Relaxed structures from a DFT study of a Si dangling bond (backed by two Si and one O) near the interface of HfO2/SiO2 on Si(001)

They can include metastable forms and reference structures, such as a clean host or a free molecule. Learned potentials proposed many of the starting structures, and made any amorphous part.

A periodic cell (H3Hf33O130Si122, charge +1), relaxed in r2SCAN:
288
Lattice="10.8885 0 0 0 10.8885 0 1.0762 -0.3654 37.9438" pbc="T T T"
O 2.855 2.731 0.14
O 3.019 8.262 0.052
O 8.3 8.134 0.198
Si 9.457 9.28 0.235
Si 4.042 3.856 0.261
Si 1.548 1.798 0.379
Si 1.965 7.003 0.371
Si 7.509 1.799 0.537
Si 7.225 6.952 0.456
Si 9.176 3.589 0.577
Si 3.948 9.276 0.872
Si 0.222 8.141 1.522
Si 5.683 2.789 1.632
Si 8.495 0.032 1.693
Si 2.769 0.169 1.661
Si 3.027 5.444 1.711
Si 8.315 5.386 1.787
Si 5.712 8.147 1.816
Si 0.085 2.791 1.853
Si 4.303 1.411 3
Si 9.785 6.794 3
Si 1.528 9.492 3
Si 1.565 4.156 3.079
Si 7.071 9.603 3.071
Si 9.793 1.294 3.184
Si 6.938 4.099 3.15
Si 4.323 6.767 3.155
Si 5.641 0.033 4.4
Si 2.936 2.75 4.394
Si 8.362 2.705 4.438
Si 0.219 5.491 4.444
Si 2.922 8.18 4.408
Si 8.421 8.17 4.382
Si 0.272 -0.041 4.494
Si 5.667 5.453 4.546
Si 1.619 1.375 5.799
Si 6.994 1.373 5.792
Si 4.258 4.086 5.82
Si 9.739 4.092 5.779
Si 1.567 6.842 5.798
Si 7.067 6.842 5.813
Si 4.294 9.547 5.775
Si 9.754 9.499 5.803
Si 8.377 0.003 7.12
Si 0.219 2.732 7.139
Si 5.669 8.192 7.148
Si 2.959 0.02 7.172
Si 5.647 2.735 7.152
Si 2.918 5.477 7.15
Si 8.401 5.452 7.17
Si 0.215 8.163 7.179
Si 4.323 1.383 8.535
Si 9.726 1.365 8.488
Si 1.569 4.116 8.502
Si 7.007 4.089 8.51
Si 4.302 6.814 8.507
Si 9.75 6.809 8.548
Si 1.578 9.532 8.514
Si 7.04 9.55 8.511
Si 11.064 -0.017 9.843
Si 2.963 2.787 9.849
Si 5.705 0.029 9.877
Si 8.354 2.711 9.863
Si 11.104 5.445 9.896
Si 5.656 5.45 9.876
Si 2.958 8.184 9.871
Si 8.375 8.179 9.89
Si 1.57 1.384 11.087
Si 9.69 4.088 11.209
Si 1.591 6.823 11.23
Si 6.996 6.821 11.239
Si 4.363 9.541 11.209
Si 7.034 1.362 11.299
Si 4.324 4.108 11.287
Si 9.712 9.54 11.28
Si 2.976 0.09 12.416
Si 11.066 2.658 12.445
Si 2.97 5.518 12.618
Si 8.346 5.465 12.591
Si 5.686 8.188 12.646
Si 11.116 8.176 12.593
Si 8.334 -0.036 12.71
Si 5.684 2.731 12.673
Si 1.533 4.044 13.722
Si 1.676 9.611 13.758
Si 4.286 1.315 13.95
Si 9.791 1.327 13.939
Si 9.739 6.819 13.949
Si 7.018 4.124 14.044
Si 4.257 6.924 14.059
Si 7.006 9.487 14.172
Si 2.626 2.522 15.081
Si 10.946 5.186 15.091
Si 0.561 0.185 15.179
Si 8.733 2.969 15.203
Si 3.281 8.776 15.239
Si 5.849 5.769 15.325
Si 5.098 10.403 15.261
Si 8.244 7.851 15.476
O 1.571 1.392 15.618
O 9.851 4.085 15.685
O 7.062 6.768 15.77
H 0.854 5.814 16.167
O 3.05 3.348 16.41
O 8.178 2.187 16.522
O 11.198 10.243 16.571
H 5.378 -0.05 16.66
O 5.098 5.422 16.725
O 2.487 8.648 16.697
O 8.911 8.111 16.957
Si 1.282 9.361 17.551
O 6.465 3.561 17.871
Si 7.848 2.727 18.016
Si 2.582 3.393 17.963
O 10.023 5.919 17.977
O 1.057 3.985 18.077
Si 5.304 4.657 18.128
Si 9.782 7.508 18.203
O 11.222 8.246 18.236
O 9.212 3.483 18.505
O 2.676 1.903 18.557
O 3.818 4.221 18.642
Si 10.491 4.506 18.648
O 1.965 10.267 18.7
O 7.426 1.518 18.972
O 5.945 5.58 19.292
Si 2.066 0.774 19.524
O 8.995 7.744 19.627
O 0.565 1.296 19.883
O 6.661 10.082 19.977
O 10.716 4.767 20.215
Si 7.526 0.556 20.254
O 9.126 0.274 20.42
Si 6.379 5.2 20.809
O 2.933 0.599 20.87
Si 10.385 1.049 21.045
O 7.823 4.544 21.08
Si 9.19 8.004 21.222
Hf 5.99 8.815 21.311
O 5.276 4.166 21.434
O 6.373 6.674 21.507
O 7.079 1.218 21.648
O 10.36 8.97 21.573
O 3.247 5.771 21.659
Hf 9.71 4.48 21.825
O 10.023 2.433 21.889
O 4.139 8.246 21.882
O 7.85 8.585 22.05
O 9.317 6.596 22.079
O 1.54 7.709 22.144
O 2.84 3.157 22.164
Si 3.88 4.378 22.189
O 11.037 0.296 22.327
Si 3.004 7.197 22.365
O 5.383 10.293 22.572
Hf 3.14 1.05 22.784
O 11.284 4.83 23.14
Hf 0.684 9.248 23.114
Hf 7.572 6.651 23.327
O 2.574 9.971 23.282
Hf 6.57 0.863 23.533
O 4.895 1.974 23.578
O 1.58 1.828 23.731
O 3.831 4.612 23.847
O 6.46 5.022 23.817
Hf 10.425 1.555 23.945
O 8.851 4.879 23.945
O 8.399 1.999 24.002
O 3.335 7.219 24.041
O 5.87 7.629 24.035
Hf 4.428 9.206 24.117
Hf 1.836 3.843 24.166
Hf 10.42 6.048 24.725
O 11.452 7.843 24.652
O 10.623 10.618 24.724
O 8.72 7.467 24.781
O 6.208 10.16 24.887
Hf 7.495 3.622 25.006
Hf 5.029 5.939 24.977
O 3.705 0.353 25.05
O 10.986 3.089 25.25
O 6.571 1.685 25.543
O 1.368 5.494 25.462
Hf 4.531 2.218 25.711
O 2.705 3.026 25.895
O 5.579 4.027 25.93
Hf 2.144 7.332 25.999
O 3.703 8.787 26.021
O 6.687 6.288 26.319
O 3.748 6.038 26.504
O 8.593 9.783 26.515
O 9.776 6.007 26.601
Hf 6.811 -0.231 26.747
O 1.442 0.791 26.845
Hf 8.286 7.6 26.772
Hf 10.511 10.437 26.774
O 7.984 3.77 26.902
O 1.267 9.134 26.859
Hf 3.009 10.491 26.889
O 9.912 1.468 27.026
Hf 0.925 2.731 27.142
O 4.675 0.91 27.348
O 6.485 8.829 27.549
Hf 6.495 4.929 27.882
O 9.961 7.955 28.013
O 1.925 6.913 28.063
O 7.252 1.144 28.186
O 10.376 3.925 28.199
O 2.225 3.804 28.316
Hf 8.862 2.508 28.365
O 4.887 3.683 28.452
Hf 3.364 5.485 28.481
O 8.011 6.181 28.544
Hf 9.942 5.868 28.735
O 5.208 6.403 28.843
O 2.758 9.728 28.853
O 10.605 10.346 28.865
Hf 0.821 8.526 28.962
Hf 5.581 1.892 29.187
O 0.909 1.879 29.348
O 7.281 3.478 29.397
Hf 5.756 8.34 29.373
O 5.391 10.491 29.648
O 3.715 1.517 29.897
O 11.05 6.953 30.112
Hf 2.343 2.98 30.189
O 9.258 1.89 30.269
O 2.889 5.129 30.376
O 7.371 8.219 30.359
Hf 3.587 10.372 30.502
Hf 10.882 0.502 30.57
O 9.52 4.673 30.737
O 4.391 8.479 30.881
O 0.914 9.375 30.875
O 5.84 2.506 31.233
Hf 7.912 3.251 31.377
O 1.93 0.871 31.6
O 1.043 3.701 31.65
Si 10.563 4.515 31.949
Si 7.696 8.422 31.926
O 3.49 3.395 32.067
O 7.061 4.936 32.07
Hf 11.148 7.878 32.112
O 9.156 7.863 32.207
O 9.869 0.101 32.272
O 2.379 7.225 32.252
O 7.442 9.969 32.305
Hf 2.497 5.197 32.438
Si 4.818 2.609 32.501
O 7.799 1.726 32.638
O 11.219 5.826 32.618
O 6.487 7.604 32.746
O 3.202 9.85 32.692
Si 8.395 0.259 32.908
O 4.244 1.135 32.901
O 4.711 5.956 32.937
Hf 4.047 7.967 32.926
Si 2.734 0.486 32.98
O 9.748 3.603 33.061
Si 6.36 5.952 33.074
O 5.429 3.327 33.839
O 11.197 8.717 33.922
O 1.911 0.786 34.307
O 2.426 5.217 34.414
O 8.251 0.072 34.538
O 7.171 5.852 34.496
Si 9.966 3.449 34.71
O 3.414 7.648 34.812
O 11.494 2.903 35.061
O 8.783 2.519 35.269
O 3.472 2.552 35.339
O 9.623 4.92 35.282
O 9.253 7.473 35.251
Si 10.754 8.142 35.346
Si 1.938 1.975 35.411
Si 5.101 2.805 35.356
Si 8.472 6.067 35.446
Si 2.442 6.48 35.411
Si 7.8 1.25 35.54
O 6.184 1.578 35.524
O 11.827 6.998 35.755
O 5.429 3.81 36.61
O 10.793 9.233 36.593
O 1.829 1.294 36.89
O 2.903 5.915 36.88
O 8.134 0.775 37.048
O 7.847 5.998 36.957
H 10.768 3.653 37.207

A periodic cell (H3Hf33O130Si122, charge +1), relaxed in HSE06:
288
Lattice="10.8885 0 0 0 10.8885 0 1.0762 -0.3654 37.9438" pbc="T T T"
O 3.022 8.266 0.083
O 2.858 2.716 0.172
O 8.301 8.13 0.231
Si 4.04 3.842 0.28
Si 9.458 9.272 0.252
Si 1.552 1.784 0.397
Si 1.968 7.006 0.383
Si 7.226 6.949 0.473
Si 7.505 1.791 0.562
Si 9.168 3.575 0.611
Si 3.942 9.266 0.918
Si 0.223 8.135 1.537
Si 8.493 0.021 1.707
Si 2.766 0.167 1.689
Si 5.68 2.782 1.653
Si 3.024 5.437 1.718
Si 8.311 5.381 1.806
Si 5.717 8.134 1.84
Si 0.085 2.778 1.869
Si 4.302 1.405 3.019
Si 9.786 6.789 3.01
Si 1.523 9.487 3.015
Si 1.564 4.15 3.087
Si 7.072 9.596 3.086
Si 9.791 1.282 3.195
Si 6.933 4.094 3.164
Si 4.322 6.755 3.165
Si 5.64 0.025 4.41
Si 2.933 2.745 4.403
Si 8.361 2.698 4.441
Si 0.216 5.484 4.449
Si 2.922 8.172 4.413
Si 8.421 8.161 4.39
Si 0.269 10.837 4.506
Si 5.663 5.444 4.558
Si 1.617 1.369 5.803
Si 6.994 1.367 5.795
Si 4.255 4.078 5.827
Si 9.737 4.085 5.78
Si 1.565 6.835 5.799
Si 7.065 6.834 5.816
Si 4.293 9.539 5.778
Si 9.751 9.491 5.81
Si 8.374 -0.004 7.119
Si 0.217 2.724 7.137
Si 2.915 5.471 7.149
Si 5.668 8.185 7.147
Si 2.958 0.013 7.171
Si 5.645 2.727 7.152
Si 8.399 5.444 7.168
Si 0.214 8.155 7.178
Si 4.321 1.375 8.532
Si 9.723 1.359 8.483
Si 1.566 4.11 8.496
Si 7.005 4.081 8.505
Si 4.299 6.808 8.502
Si 9.748 6.801 8.543
Si 1.578 9.525 8.508
Si 7.037 9.544 8.506
Si 11.062 -0.024 9.832
Si 2.96 2.782 9.839
Si 5.703 0.022 9.869
Si 8.352 2.704 9.855
Si 5.654 5.443 9.864
Si 11.103 5.438 9.887
Si 2.958 8.18 9.863
Si 8.373 8.173 9.879
Si 1.567 1.378 11.072
Si 9.688 4.083 11.196
Si 1.59 6.818 11.216
Si 6.992 6.815 11.222
Si 4.362 9.535 11.199
Si 7.032 1.357 11.288
Si 4.321 4.103 11.273
Si 9.71 9.534 11.265
Si 2.976 0.087 12.398
Si 11.063 2.651 12.426
Si 2.971 5.516 12.601
Si 8.343 5.461 12.57
Si 5.686 8.181 12.629
Si 11.114 8.171 12.573
Si 8.333 -0.043 12.692
Si 5.681 2.727 12.654
Si 1.532 4.041 13.696
Si 1.676 9.605 13.734
Si 4.283 1.311 13.928
Si 9.788 1.321 13.919
Si 9.735 6.816 13.925
Si 7.015 4.123 14.019
Si 4.259 6.921 14.043
Si 7.007 9.477 14.149
Si 0.563 0.182 15.149
Si 2.623 2.52 15.055
Si 10.938 5.179 15.057
Si 8.726 2.965 15.176
Si 3.284 8.775 15.211
Si 5.1 10.397 15.228
Si 5.854 5.767 15.306
Si 8.245 7.847 15.458
O 1.567 1.391 15.576
O 9.842 4.081 15.642
O 7.064 6.766 15.743
H 0.838 5.8 16.141
O 3.035 3.341 16.389
O 8.173 2.192 16.499
O 11.209 10.247 16.544
H 5.38 -0.062 16.627
O 5.114 5.413 16.708
O 2.497 8.66 16.672
O 8.914 8.104 16.937
Si 1.292 9.369 17.524
Si 2.576 3.396 17.941
O 6.468 3.554 17.864
Si 7.854 2.728 17.994
O 10.036 5.931 17.971
O 1.06 4 18.065
Si 5.309 4.65 18.111
Si 9.792 7.518 18.184
O 11.23 8.255 18.204
O 2.656 1.912 18.544
O 9.213 3.497 18.469
O 3.82 4.215 18.611
Si 10.492 4.512 18.633
O 1.969 10.274 18.677
O 7.448 1.522 18.959
O 5.94 5.568 19.283
Si 2.058 0.776 19.507
O 9.019 7.76 19.614
O 11.442 1.279 19.874
O 6.656 10.093 19.963
Si 7.523 0.561 20.242
O 10.699 4.753 20.203
O 9.117 0.274 20.429
Si 6.367 5.2 20.803
O 2.925 0.614 20.851
Si 10.38 1.046 21.041
O 7.807 4.549 21.088
Si 9.189 8.002 21.213
Hf 5.985 8.815 21.287
O 5.261 4.178 21.434
O 6.357 6.675 21.495
O 7.065 1.223 21.632
O 10.346 8.964 21.603
O 3.237 5.784 21.667
Hf 9.7 4.481 21.818
O 10.023 2.43 21.883
O 4.142 8.252 21.883
O 7.84 8.571 22.024
O 9.306 6.591 22.061
O 1.547 7.729 22.145
O 2.834 3.174 22.169
Si 3.872 4.393 22.193
O 11.034 0.298 22.323
Si 3.005 7.212 22.368
O 5.406 10.277 22.569
Hf 3.122 1.062 22.766
O 11.263 4.827 23.142
Hf 0.688 9.258 23.119
Hf 7.563 6.652 23.314
O 2.584 9.986 23.274
Hf 6.566 0.869 23.518
O 4.877 1.957 23.566
O 1.571 1.843 23.716
O 3.827 4.622 23.848
O 6.455 5.029 23.825
Hf 10.423 1.567 23.936
O 8.84 4.886 23.938
O 8.393 2.008 23.997
O 3.335 7.232 24.041
O 5.867 7.627 24.04
Hf 4.432 9.214 24.116
Hf 1.829 3.853 24.169
Hf 10.411 6.056 24.718
O 11.448 7.852 24.653
O 10.627 10.638 24.726
O 8.711 7.459 24.773
O 6.205 10.175 24.888
Hf 7.487 3.63 25.01
Hf 5.027 5.94 24.986
O 3.697 0.356 25.064
O 10.989 3.086 25.252
O 1.359 5.507 25.45
O 6.56 1.699 25.521
Hf 4.522 2.214 25.696
O 2.697 3.031 25.888
O 5.572 4.03 25.934
Hf 2.141 7.339 26.001
O 3.693 8.796 26.017
O 6.682 6.292 26.329
O 3.739 6.048 26.507
O 8.599 9.787 26.511
O 9.771 6.017 26.597
Hf 6.818 -0.223 26.743
Hf 8.288 7.6 26.769
Hf 10.517 10.452 26.776
O 1.444 0.796 26.858
O 7.97 3.773 26.909
O 1.267 9.143 26.866
Hf 3.009 10.494 26.898
O 9.917 1.478 27.041
Hf 0.922 2.734 27.146
O 4.674 0.928 27.346
O 6.497 8.845 27.556
Hf 6.494 4.939 27.89
O 9.963 7.95 28.014
O 1.919 6.916 28.061
O 7.245 1.158 28.177
O 10.371 3.932 28.2
O 2.224 3.804 28.32
Hf 8.857 2.518 28.371
O 4.891 3.704 28.473
Hf 3.362 5.489 28.484
O 8.013 6.189 28.543
Hf 9.945 5.88 28.73
O 5.2 6.42 28.844
O 2.759 9.73 28.864
O 10.608 10.346 28.863
Hf 11.707 8.53 28.963
Hf 5.578 1.9 29.188
O 0.906 1.886 29.366
O 7.279 3.48 29.407
Hf 5.761 8.354 29.379
O 5.385 10.499 29.641
O 3.717 1.525 29.904
O 11.045 6.959 30.112
Hf 2.343 2.988 30.197
O 9.246 1.882 30.267
O 2.878 5.128 30.376
O 7.369 8.239 30.374
Hf 3.59 10.383 30.509
Hf 10.875 0.502 30.572
O 9.528 4.652 30.768
O 4.407 8.5 30.894
O 0.899 9.376 30.876
O 5.846 2.498 31.246
Hf 7.914 3.25 31.386
O 1.932 0.863 31.607
O 1.058 3.701 31.67
Si 7.706 8.431 31.936
Si 10.576 4.507 31.974
O 3.506 3.408 32.063
O 7.068 4.931 32.096
Hf 11.151 7.876 32.117
O 9.163 7.872 32.206
O 9.873 0.109 32.279
O 2.393 7.231 32.259
O 7.454 9.973 32.327
Hf 2.508 5.205 32.444
Si 4.82 2.61 32.508
O 11.235 5.827 32.615
O 7.816 1.731 32.651
O 3.209 9.857 32.697
O 6.504 7.607 32.756
Si 8.407 0.266 32.923
O 4.236 1.143 32.903
Hf 4.058 7.974 32.934
Si 2.732 0.487 32.987
O 4.729 5.971 32.951
O 9.782 3.604 33.1
Si 6.376 5.959 33.09
O 5.421 3.316 33.855
O 11.192 8.706 33.934
O 1.913 0.791 34.314
O 2.439 5.237 34.419
O 7.184 5.862 34.511
O 8.263 0.077 34.552
Si 9.984 3.445 34.744
O 3.43 7.662 34.82
O 11.508 2.898 35.106
O 8.804 2.509 35.293
O 9.622 4.909 35.318
O 9.269 7.46 35.274
Si 1.948 1.961 35.434
O 3.481 2.533 35.363
Si 5.106 2.791 35.371
Si 2.461 6.495 35.418
Si 10.764 8.138 35.361
O 6.199 1.576 35.532
Si 8.48 6.064 35.468
Si 7.813 1.249 35.557
O 11.849 7.009 35.768
O 5.428 3.787 36.631
O 10.794 9.221 36.613
O 1.847 1.267 36.906
O 2.921 5.934 36.887
O 7.846 6.006 36.974
O 8.132 0.781 37.069
H 10.75 3.635 37.236

A periodic cell (H3Hf33O130Si122, net moment 1 μB), relaxed in HSE06:
288
Lattice="10.8885 0 0 0 10.8885 0 1.0762 -0.3654 37.9438" pbc="T T T"
O 2.852 2.726 0.164
O 8.324 8.108 0.218
Si 4.033 3.846 0.295
Si 9.464 9.264 0.269
Si 1.591 1.732 0.426
Si 2.007 7.053 0.381
Si 7.204 6.971 0.503
Si 4.112 9.402 0.461
Si 7.507 1.794 0.581
Si 9.173 3.571 0.626
Si 0.242 8.145 1.548
Si 2.816 0.063 1.635
Si 8.484 0.014 1.717
Si 5.672 2.776 1.663
Si 3.028 5.459 1.719
Si 8.304 5.383 1.807
Si 5.64 8.187 1.757
Si 0.098 2.761 1.861
Si 4.272 1.378 2.986
Si 9.784 6.792 3
Si 1.523 9.527 3.006
Si 1.56 4.157 3.071
Si 4.342 6.793 3.134
Si 7.036 9.572 3.051
Si 9.782 1.288 3.196
Si 6.923 4.1 3.165
Si 5.629 0.024 4.385
Si 2.925 2.738 4.378
Si 8.348 2.702 4.438
Si 0.213 5.487 4.44
Si 2.913 8.187 4.383
Si 8.403 8.163 4.37
Si 5.641 5.459 4.541
Si 0.25 10.832 4.499
Si 1.603 1.37 5.786
Si 6.979 1.361 5.781
Si 4.246 4.076 5.806
Si 9.731 4.088 5.771
Si 1.567 6.845 5.779
Si 7.056 6.833 5.802
Si 4.284 9.54 5.76
Si 9.729 9.494 5.799
Si 8.357 -0.004 7.112
Si 0.211 2.726 7.127
Si 5.634 2.726 7.136
Si 2.906 5.471 7.131
Si 5.66 8.189 7.133
Si 2.95 0.016 7.154
Si 8.391 5.447 7.158
Si 0.204 8.156 7.16
Si 4.311 1.376 8.52
Si 9.713 1.36 8.47
Si 1.558 4.114 8.485
Si 6.996 4.081 8.491
Si 4.291 6.808 8.486
Si 9.742 6.805 8.531
Si 1.568 9.527 8.492
Si 7.023 9.545 8.499
Si 11.053 -0.023 9.819
Si 8.344 2.706 9.844
Si 2.951 2.784 9.828
Si 2.949 8.18 9.849
Si 5.69 0.023 9.863
Si 5.645 5.444 9.851
Si 11.095 5.441 9.878
Si 8.364 8.175 9.869
Si 1.558 1.379 11.062
Si 9.68 4.083 11.186
Si 1.582 6.821 11.208
Si 6.984 6.815 11.211
Si 4.351 9.535 11.192
Si 7.023 1.358 11.278
Si 4.313 4.105 11.262
Si 9.703 9.536 11.256
Si 2.964 0.087 12.39
Si 11.056 2.653 12.419
Si 5.672 2.729 12.645
Si 2.964 5.517 12.594
Si 8.335 5.463 12.561
Si 5.678 8.18 12.621
Si 11.106 8.173 12.566
Si 8.326 -0.041 12.684
Si 1.526 4.042 13.692
Si 1.666 9.607 13.732
Si 4.275 1.313 13.919
Si 9.78 1.323 13.914
Si 9.727 6.817 13.918
Si 7.008 4.123 14.012
Si 4.252 6.92 14.039
Si 7 9.478 14.141
Si 10.929 5.179 15.05
Si 0.556 0.186 15.146
Si 2.617 2.52 15.05
Si 8.719 2.968 15.17
Si 3.278 8.777 15.205
Si 5.093 10.399 15.219
Si 5.851 5.767 15.301
Si 8.239 7.847 15.452
O 1.561 1.394 15.582
O 9.834 4.084 15.646
O 7.059 6.767 15.75
H 0.824 5.8 16.139
O 3.034 3.336 16.392
O 8.167 2.199 16.501
O 11.204 10.255 16.549
H 5.369 -0.063 16.62
O 5.12 5.406 16.711
O 2.495 8.667 16.674
O 8.909 8.102 16.939
Si 1.289 9.374 17.521
Si 2.576 3.396 17.94
O 6.465 3.547 17.89
Si 7.855 2.727 17.997
O 10.035 5.934 17.985
O 1.059 4.001 18.072
Si 5.308 4.649 18.115
Si 9.79 7.522 18.183
O 11.227 8.261 18.205
O 9.213 3.497 18.476
O 2.653 1.915 18.555
O 3.818 4.216 18.614
Si 10.492 4.513 18.637
O 1.964 10.275 18.682
O 7.462 1.515 18.963
O 5.936 5.569 19.29
Si 2.055 0.776 19.512
O 9.021 7.768 19.619
O 11.44 1.277 19.885
O 6.656 10.093 19.975
O 10.7 4.747 20.209
Si 7.524 0.562 20.251
O 9.117 0.27 20.45
Si 6.369 5.2 20.808
O 2.922 0.614 20.859
Si 10.381 1.045 21.055
O 7.809 4.548 21.094
Si 9.191 8.002 21.217
Hf 5.987 8.814 21.297
O 5.263 4.179 21.442
O 6.361 6.675 21.502
O 7.061 1.226 21.638
O 10.349 8.961 21.616
O 3.238 5.784 21.675
Hf 9.703 4.481 21.825
O 10.025 2.429 21.896
O 4.143 8.252 21.883
O 7.843 8.571 22.032
O 9.306 6.59 22.064
O 2.838 3.174 22.178
Si 3.874 4.394 22.201
O 1.549 7.728 22.156
O 11.036 0.297 22.336
Si 3.008 7.213 22.377
O 5.408 10.277 22.579
Hf 3.125 1.06 22.773
Hf 0.69 9.257 23.132
O 11.266 4.824 23.151
Hf 7.568 6.653 23.323
O 2.587 9.984 23.282
Hf 6.569 0.868 23.527
O 4.879 1.955 23.575
O 1.575 1.841 23.724
O 6.46 5.03 23.831
O 3.829 4.625 23.855
O 8.844 4.886 23.946
Hf 10.427 1.565 23.951
O 8.397 2.005 24.005
O 3.34 7.235 24.049
O 5.871 7.628 24.046
Hf 4.435 9.216 24.13
Hf 1.832 3.851 24.181
Hf 10.414 6.054 24.73
O 11.451 7.85 24.664
O 10.632 10.635 24.737
O 8.716 7.458 24.783
O 6.211 10.175 24.897
Hf 7.489 3.629 25.019
Hf 5.033 5.94 24.995
O 3.704 0.35 25.073
O 10.995 3.083 25.263
O 6.564 1.698 25.529
O 1.364 5.505 25.457
Hf 4.526 2.208 25.71
O 2.703 3.027 25.896
O 5.574 4.028 25.936
Hf 2.146 7.336 26.014
O 3.699 8.794 26.029
O 6.687 6.289 26.335
O 3.744 6.046 26.513
O 8.602 9.785 26.523
O 9.777 6.016 26.607
Hf 6.82 -0.225 26.757
Hf 8.293 7.598 26.784
Hf 10.521 10.448 26.792
O 1.451 0.792 26.863
O 7.975 3.773 26.915
O 1.273 9.14 26.877
Hf 3.013 10.489 26.916
O 9.923 1.475 27.05
Hf 0.929 2.729 27.165
O 4.683 0.919 27.352
O 6.499 8.845 27.567
Hf 6.502 4.937 27.902
O 9.967 7.95 28.024
O 1.932 6.918 28.07
O 7.252 1.159 28.185
O 10.377 3.932 28.206
O 2.233 3.803 28.325
Hf 8.864 2.516 28.385
O 4.9 3.7 28.477
Hf 3.37 5.487 28.498
O 8.018 6.191 28.55
Hf 9.95 5.877 28.749
O 5.209 6.418 28.85
O 2.766 9.733 28.879
O 10.615 10.344 28.872
Hf 0.825 8.528 28.98
Hf 5.587 1.898 29.207
O 0.915 1.886 29.366
O 7.29 3.483 29.416
Hf 5.762 8.355 29.396
O 5.396 10.505 29.655
O 3.722 1.526 29.905
O 11.058 6.953 30.115
Hf 2.349 2.989 30.209
O 9.26 1.885 30.272
O 2.887 5.123 30.382
O 7.371 8.233 30.383
Hf 3.6 10.385 30.529
Hf 10.885 0.501 30.586
O 9.538 4.659 30.768
O 4.411 8.503 30.903
O 0.899 9.373 30.886
O 5.849 2.506 31.251
Hf 7.922 3.255 31.405
O 1.936 0.862 31.611
O 1.061 3.701 31.673
Si 7.712 8.423 31.947
Si 10.581 4.508 31.981
O 3.509 3.404 32.067
O 7.071 4.934 32.101
Hf 11.16 7.878 32.145
O 9.171 7.862 32.199
O 9.877 0.11 32.282
O 2.4 7.228 32.264
O 7.465 9.966 32.331
Si 4.824 2.608 32.519
Hf 2.516 5.203 32.466
O 7.816 1.722 32.639
O 11.242 5.827 32.621
O 3.205 9.854 32.703
O 6.511 7.603 32.766
Si 8.411 0.262 32.934
O 4.24 1.131 32.883
Si 2.733 0.486 32.999
O 4.734 5.969 32.957
Hf 4.058 7.97 32.965
O 9.78 3.603 33.097
Si 6.381 5.955 33.108
O 5.423 3.311 33.861
O 11.182 8.717 33.941
O 1.915 0.79 34.32
O 2.443 5.229 34.426
O 7.187 5.854 34.522
O 8.265 0.078 34.556
Si 9.988 3.443 34.754
O 3.421 7.644 34.822
O 11.511 2.889 35.103
O 3.484 2.527 35.348
O 8.797 2.509 35.273
O 9.627 4.911 35.309
O 9.263 7.461 35.262
Si 5.108 2.788 35.388
Si 2.452 6.48 35.445
Si 10.754 8.141 35.375
O 6.203 1.572 35.525
Si 1.953 1.952 35.46
Si 8.482 6.064 35.492
Si 7.814 1.248 35.571
O 11.834 6.999 35.742
O 5.432 3.787 36.636
O 10.798 9.219 36.619
O 1.865 1.256 36.92
O 2.885 5.918 36.908
O 7.857 6.002 36.988
O 8.15 0.794 37.074
H 10.726 3.625 37.238
O 4.098 7.908 37.932
